Relaxed surfaces of Mn5Ga3V2Co2 (Immm)

Miller indices refer to the conventional cell with roughly a = 12.3 Å, b = 4.1 Å, c = 6.2 Å. A slab's termination, or an adsorbate's site, needn't be the most stable one. Unless it was free, the lattice is the bulk crystal's, which may come from another functional.

A (010) slab (12 Co, 18 Ga, 30 Mn and 12 V atoms, net moment 19 μB), relaxed in r2SCAN:
72
Lattice="6.2465 0 0 0 12.223 0 0 0 24.6706" pbc="T T F"
Mn 1.565 2.082 7.073
Mn 4.681 2.082 7.073
Mn 1.565 10.141 7.073
Mn 4.681 10.141 7.073
Ga 3.123 4.166 7.202
Ga 3.123 8.057 7.202
Mn 0 0 7.327
V 0 4.147 7.331
V 0 8.076 7.331
Ga 3.123 0 7.412
Co 1.644 6.111 7.439
Co 4.602 6.111 7.439
Ga 0 1.954 9.241
Ga 0 10.269 9.241
Co 1.543 0 9.342
Co 4.704 0 9.342
V 3.123 2.05 9.259
Mn 1.524 4.05 9.28
Mn 4.722 4.05 9.28
Mn 1.524 8.173 9.28
Mn 4.722 8.173 9.28
V 3.123 10.173 9.259
Ga 0 6.111 9.381
Mn 3.123 6.111 9.385
Mn 0 0 11.325
Ga 3.123 0 11.318
Mn 1.572 2.066 11.302
Mn 4.674 2.066 11.302
V 0 4.062 11.334
Ga 3.123 4.155 11.325
Ga 3.123 8.068 11.325
V 0 8.161 11.334
Mn 1.572 10.157 11.302
Mn 4.674 10.157 11.302
Co 1.558 6.111 11.372
Co 4.689 6.111 11.372
Co 1.565 0 13.299
Co 4.681 0 13.299
Ga 0 1.956 13.346
V 3.123 2.05 13.336
Mn 3.123 6.111 13.346
V 3.123 10.173 13.336
Ga 0 10.267 13.346
Mn 1.551 4.045 13.368
Mn 4.696 4.045 13.368
Ga 0 6.111 13.352
Mn 1.551 8.178 13.368
Mn 4.696 8.178 13.368
Mn 0 0 15.286
Ga 3.123 0 15.29
Co 1.58 6.111 15.329
Co 4.666 6.111 15.329
Mn 1.599 2.061 15.391
Mn 4.647 2.061 15.391
V 0 4.061 15.412
Ga 3.123 4.157 15.429
Ga 3.123 8.066 15.429
V 0 8.162 15.412
Mn 1.599 10.162 15.391
Mn 4.647 10.162 15.391
Co 1.479 0 17.231
Co 4.768 0 17.231
V 3.123 1.964 17.339
Ga 0 6.111 17.258
Mn 3.123 6.111 17.343
V 3.123 10.259 17.339
Ga 0 1.946 17.469
Ga 0 10.277 17.469
Mn 1.558 4.03 17.598
Mn 4.689 4.03 17.598
Mn 1.558 8.193 17.598
Mn 4.689 8.193 17.598

A (312) slab (12 Co, 18 Ga, 30 Mn and 12 V atoms, net moment 19.2 μB), relaxed in r2SCAN:
72
Lattice="7.155 0 0 0.4407 10.2102 0 0 0 25.2291" pbc="T T F"
Mn 3.698 7.359 7.091
Ga 0.984 1.417 7.213
Mn 3.47 2.201 7.182
Mn 1.213 4.002 7.172
Mn 1.443 9.07 7.204
Ga 3.706 4.769 7.318
Co 5.861 0.58 7.432
Mn 5.886 3.158 7.37
Co 5.95 5.724 7.41
V 1.242 6.538 7.441
Ga 6.101 8.283 7.374
V 3.837 9.901 7.44
Mn 2.205 0.536 9.398
Ga 4.618 1.407 9.438
V 2.314 3.057 9.386
Ga 7.082 4.771 9.374
Mn 2.396 5.625 9.411
Mn 4.828 6.503 9.443
Ga 2.643 8.192 9.428
Mn 7.073 2.189 9.479
Co 4.727 3.955 9.501
Mn 7.31 7.341 9.464
Co 4.983 9.036 9.524
V 7.394 9.865 9.452
Mn 5.74 0.409 11.549
Co 3.396 2.107 11.546
Mn 1.071 3.806 11.494
Ga 5.96 8.058 11.547
Mn 1.275 8.884 11.536
Ga 1.058 1.231 11.609
V 5.82 2.949 11.562
Ga 3.496 4.659 11.561
Mn 5.94 5.495 11.576
V 1.193 6.349 11.554
Co 3.603 7.214 11.569
Mn 3.711 9.761 11.573
Ga 4.37 1.121 13.62
Co 2.031 0.245 13.683
Mn 6.843 1.943 13.68
Mn 2.158 2.801 13.656
Mn 4.593 3.679 13.693
Ga 7.064 4.504 13.682
Co 2.265 5.348 13.66
V 4.676 6.213 13.675
Mn 7.083 7.067 13.654
Ga 2.372 7.903 13.668
Mn 4.798 8.756 13.735
V 7.204 9.613 13.667
Co 0.886 3.526 15.705
Co 1.141 8.607 15.728
Mn 5.51 0.163 15.75
Ga 0.81 0.945 15.791
Mn 3.223 1.816 15.832
V 5.63 2.697 15.777
Ga 3.225 4.37 15.801
Mn 5.714 5.221 15.765
Mn 1.04 6.059 15.786
Mn 3.472 6.937 15.819
V 3.555 9.505 15.843
Ga 5.942 7.791 15.855
Co 6.722 1.772 17.797
V 2.032 2.661 17.789
V 4.626 6.024 17.788
Co 7.073 6.838 17.819
Ga 6.923 4.279 17.856
Ga 2.162 7.793 17.911
Mn 7.138 9.404 17.859
Mn 1.958 0.151 18.048
Ga 4.444 0.935 18.016
Mn 4.426 3.492 18.025
Mn 2.171 5.203 18.138
Mn 4.655 8.56 18.057

A (100) slab (4 Co, 6 Ga, 10 Mn and 4 V atoms, net moment 5.9 μB), relaxed in r2SCAN with the first 8 atoms held:
24
Lattice="4.0442 0 0 0 6.2465 0 0 0 24.8444" pbc="T T F"
V 0 0 11.345
Mn 2.022 1.536 11.318
Mn 2.022 4.711 11.318
Ga 0 3.123 11.453
Ga 2.022 0 13.391
Co 0 1.552 13.391
Mn 2.022 3.123 13.391
Co 0 4.694 13.391
Mn 0 0 7.187
Ga 0 3.123 7.174
Co 2.022 1.647 7.36
Co 2.022 4.6 7.36
Ga 2.022 0 9.204
Mn 0 1.616 9.321
Mn 0 4.63 9.321
V 2.022 3.123 9.352
Ga 0 3.123 15.325
V 0 0 15.456
Mn 2.022 1.559 15.454
Mn 2.022 4.687 15.454
V 2.022 3.123 17.442
Ga 2.022 0 17.525
Mn 0 1.594 17.51
Mn 0 4.653 17.51

A (101) slab (8 Co, 12 Ga, 20 Mn and 8 V atoms, net moment 12 μB), relaxed in r2SCAN:
48
Lattice="7.155 0 0 -2.2859 7.7587 0 0 0 25.6844" pbc="T T F"
Ga 1.261 0.387 7.423
Mn 0.687 4.408 7.447
Mn 3.668 1.08 7.725
V 6.16 1.801 8.329
V 5.025 5.709 8.366
Co 0.307 6.534 8.746
Co 1.521 2.443 8.761
Ga 3.786 3.289 9.092
Ga 2.664 7.051 9.11
Mn -0.889 3.967 9.561
Mn 0.233 0.058 9.663
Mn 1.628 4.694 9.968
Mn 2.74 0.813 10.152
Mn 5.169 1.525 10.489
Mn 4.053 5.411 10.553
Ga 0.495 2.259 10.963
Ga -0.617 6.138 10.961
Co 2.85 2.981 11.462
Co 1.732 6.805 11.465
V 5.276 3.659 11.903
V 4.111 7.539 11.934
Mn 1.635 0.488 12.44
Mn 0.534 4.367 12.406
Ga 4.07 1.209 12.812
Ga 2.967 5.08 12.872
Mn 5.402 5.801 13.244
Mn 6.503 1.922 13.279
V 1.76 2.631 13.782
V 0.64 6.509 13.751
Co 4.187 3.309 14.223
Co 3.019 7.244 14.22
Ga 0.499 0.151 14.723
Ga -0.613 4.03 14.721
Mn 2.984 0.879 15.131
Mn 1.868 4.764 15.195
Mn 4.297 5.476 15.533
Mn 5.409 1.595 15.716
Mn -0.351 6.231 16.022
Mn 0.771 2.322 16.124
Ga 3.251 3 16.592
Ga 2.087 6.997 16.574
Co 5.516 3.847 16.924
Co 4.445 7.514 16.939
V 2.012 0.581 17.318
V 0.877 4.489 17.356
Mn 3.369 5.209 17.959
Mn 6.35 1.882 18.237
Ga -1.379 5.903 18.261

A (110) slab (12 Co, 18 Ga, 30 Mn and 12 V atoms, net moment 20.9 μB), relaxed in r2SCAN:
72
Lattice="6.2465 0 0 0 12.8747 0 0 0 26.0786" pbc="T T F"
Mn 0 12.67 7.338
Ga 3.123 12.715 7.507
Mn 1.555 1.97 7.723
Mn 4.691 1.97 7.723
Mn 1.485 8.119 7.832
Mn 4.761 8.119 7.832
Ga 3.123 4.015 8.494
V 3.123 10.124 8.477
Ga 0 10.265 8.473
V 0 3.948 8.568
Co 1.529 12.14 9.238
Co 4.718 12.14 9.238
Co 1.624 5.804 9.298
Co 4.622 5.804 9.298
Ga 0 1.177 9.75
V 3.123 1.294 9.805
Ga 3.123 7.648 9.816
V 0 7.679 9.858
Mn 1.516 3.204 10.406
Mn 4.731 3.204 10.406
Mn 1.596 9.635 10.424
Mn 4.651 9.635 10.424
Mn 3.123 5.136 11.14
Ga 0 5.161 11.143
Mn 0 11.562 11.122
Ga 3.123 11.586 11.14
Mn 1.574 0.684 11.75
Mn 4.672 0.684 11.75
Mn 1.547 7.118 11.787
Mn 4.7 7.118 11.787
V 0 2.588 12.388
Ga 3.123 2.678 12.4
V 3.123 9.021 12.386
Ga 0 9.131 12.4
Co 1.556 4.523 13.041
Co 4.69 4.523 13.041
Co 1.567 10.978 13.037
Co 4.68 10.978 13.037
V 3.123 0.039 13.69
Ga 3.123 6.37 13.679
V 0 6.48 13.693
Ga 0 12.823 13.679
Mn 1.549 1.942 14.328
Mn 4.697 1.942 14.328
Mn 1.576 8.382 14.292
Mn 4.67 8.382 14.292
Ga 0 3.915 14.939
Ga 3.123 10.34 14.935
Mn 0 10.364 14.939
Mn 3.123 3.939 14.956
Mn 1.528 5.866 15.654
Mn 4.719 5.866 15.654
Mn 1.607 12.297 15.673
Mn 4.639 12.297 15.673
V 3.123 7.822 16.221
V 0 1.332 16.274
Ga 3.123 1.449 16.329
Ga 0 7.853 16.263
Co 1.594 3.361 16.84
Co 4.652 3.361 16.84
Co 1.499 9.697 16.781
Co 4.748 9.697 16.781
V 3.123 11.553 17.511
Ga 3.123 5.236 17.606
V 0 5.377 17.601
Ga 0 11.486 17.584
Mn 1.638 7.381 18.247
Mn 4.608 7.381 18.247
Mn 1.568 0.656 18.355
Mn 4.679 0.656 18.355
Ga 0 2.786 18.571
Mn 3.123 2.831 18.741

A (001) slab (8 Co, 12 Ga, 20 Mn and 8 V atoms, net moment 12.4 μB), relaxed in r2SCAN with the first 24 atoms held:
48
Lattice="4.0442 0 0 0 12.223 0 0 0 25.5171" pbc="T T F"
Co 2.022 0 10.42
Mn 0 2.073 10.403
Co 0 6.111 10.439
Mn 0 10.15 10.403
Mn 2.022 4.038 10.455
Mn 2.022 8.184 10.455
Mn 0 0 11.991
Ga 2.022 1.939 11.991
V 0 4.065 11.991
Ga 2.022 6.111 11.991
V 0 8.158 11.991
Ga 2.022 10.284 11.991
Mn 2.022 4.038 13.526
Co 0 6.111 13.543
Mn 2.022 8.184 13.526
Co 2.022 0 13.562
Mn 0 2.073 13.578
Mn 0 10.15 13.578
Ga 0 0 15.114
V 2.022 2.047 15.114
Ga 0 4.173 15.114
Mn 2.022 6.111 15.114
Ga 0 8.05 15.114
V 2.022 10.176 15.114
Mn 0 1.905 7.071
Mn 2.022 4.281 7.067
Mn 2.022 7.942 7.067
Mn 0 10.318 7.071
Co 2.022 0 7.475
Co 0 6.111 7.477
V 2.022 2.072 8.787
Ga 0 4.123 8.836
Ga 0 8.1 8.836
V 2.022 10.151 8.787
Ga 0 0 8.904
Mn 2.022 6.111 8.934
Co 2.022 0 16.665
Mn 0 2.066 16.652
Mn 2.022 4.023 16.726
Co 0 6.111 16.688
Mn 2.022 8.2 16.726
Mn 0 10.157 16.652
Ga 2.022 6.111 18.121
Ga 2.022 1.919 18.231
V 0 3.886 18.185
V 0 8.337 18.185
Ga 2.022 10.304 18.231
Mn 0 0 18.279

A (310) slab (8 Co, 12 Ga, 20 Mn and 8 V atoms, net moment 13.3 μB), relaxed in r2SCAN with the first 24 atoms held:
48
Lattice="6.2465 0 0 -3.1232 8.6111 0 0 0 24.7007" pbc="T T F"
V 0 0.036 10.213
Ga 0 2.913 10.22
Mn 3.123 2.913 10.22
Ga 3.123 5.713 10.15
V 0 5.79 10.227
Ga 3.123 0.113 10.289
Mn -1.587 7.204 11.63
Mn 1.587 7.204 11.63
Co 1.552 1.488 11.655
Co 4.694 1.488 11.655
Mn -1.536 4.384 11.68
Mn 1.536 4.384 11.68
Ga 3.123 2.864 13.021
Ga 0 0.064 13.09
Mn 3.123 0.064 13.09
V 0 2.941 13.097
V 3.123 5.798 13.083
Ga 0 5.875 13.16
Mn 1.587 4.355 14.5
Mn 4.659 4.355 14.5
Co -1.571 7.25 14.525
Co 1.571 7.25 14.525
Mn 1.536 1.535 14.55
Mn 4.711 1.535 14.55
Ga 3.123 8.57 7.178
V 3.123 0.086 7.317
V 0 2.741 7.337
Mn 3.123 5.773 7.283
Ga 0 5.578 7.441
Ga 3.123 2.984 7.452
Mn 1.518 1.439 8.704
Mn 4.728 1.439 8.704
Mn -1.492 7.229 8.728
Mn 1.492 7.229 8.728
Co 1.588 4.324 8.767
Co 4.659 4.324 8.767
Ga 3.123 5.884 15.926
Ga 3.123 0 15.969
V 3.123 2.951 15.972
Mn 0 5.82 15.999
V 0 0.062 16.074
Ga 0 3.027 16.103
Co 1.694 4.405 17.283
Co 4.552 4.405 17.283
Mn 1.603 1.538 17.576
Mn 4.643 1.538 17.576
Mn -1.569 7.195 17.618
Mn 1.569 7.195 17.618
